Relaxed structures: ScCu2PS2

A uniaxial stress strained ScCu2PS2 along [100]. Positive strain is tensile. Indices refer to the conventional cell of the ordered crystal (I4/mmm). The atoms and the rest of the lattice relaxed, so that the only stress is the imposed one.

ScCu2PS2 (I4/mmm), relaxed in PBEsol (Quantum ESPRESSO) (doubtful):
{"group": "I4/mmm", "cell": {"a": 3.668, "c": 15.817}, "sites": [["Cu", "4d", 0, 0.5, 0.25], ["P", "2a", 0, 0, 0], ["S", "4e", 0, 0, 0.3367], ["Sc", "2b", 0, 0, 0.5]]}

ScCu2PS2 (I4/mmm), -1% uniaxial strain along [100], relaxed in PBEsol (Quantum ESPRESSO) (doubtful):
{"group": "Immm", "cell": {"a": 3.631, "b": 3.684, "c": 15.843}, "sites": [["Cu", "4j", 0, 0.5, 0.251], ["P", "2a", 0, 0, 0], ["S", "4i", 0, 0, 0.3369], ["Sc", "2c", 0, 0, 0.5]]}

ScCu2PS2 (I4/mmm), -2% uniaxial strain along [100], relaxed in PBEsol (Quantum ESPRESSO) (doubtful):
{"group": "Immm", "cell": {"a": 3.594, "b": 3.704, "c": 15.877}, "sites": [["Cu", "4j", 0, 0.5, 0.252], ["P", "2a", 0, 0, 0], ["S", "4i", 0, 0, 0.337], ["Sc", "2c", 0, 0, 0.5]]}

ScCu2PS2 (I4/mmm), -3% uniaxial strain along [100], relaxed in PBEsol (Quantum ESPRESSO) (doubtful):
{"group": "Immm", "cell": {"a": 3.557, "b": 3.72, "c": 15.895}, "sites": [["Cu", "4j", 0, 0.5, 0.253], ["P", "2a", 0, 0, 0], ["S", "4i", 0, 0, 0.3372], ["Sc", "2c", 0, 0, 0.5]]}

ScCu2PS2 (I4/mmm), -3% uniaxial strain along [100], other dimensions held, relaxed in PBEsol (Quantum ESPRESSO) (doubtful):
{"group": "Immm", "cell": {"a": 3.557, "b": 3.667, "c": 15.813}, "sites": [["Cu", "4j", 0, 0.5, 0.2522], ["P", "2a", 0, 0, 0], ["S", "4i", 0, 0, 0.3379], ["Sc", "2c", 0, 0, 0.5]]}
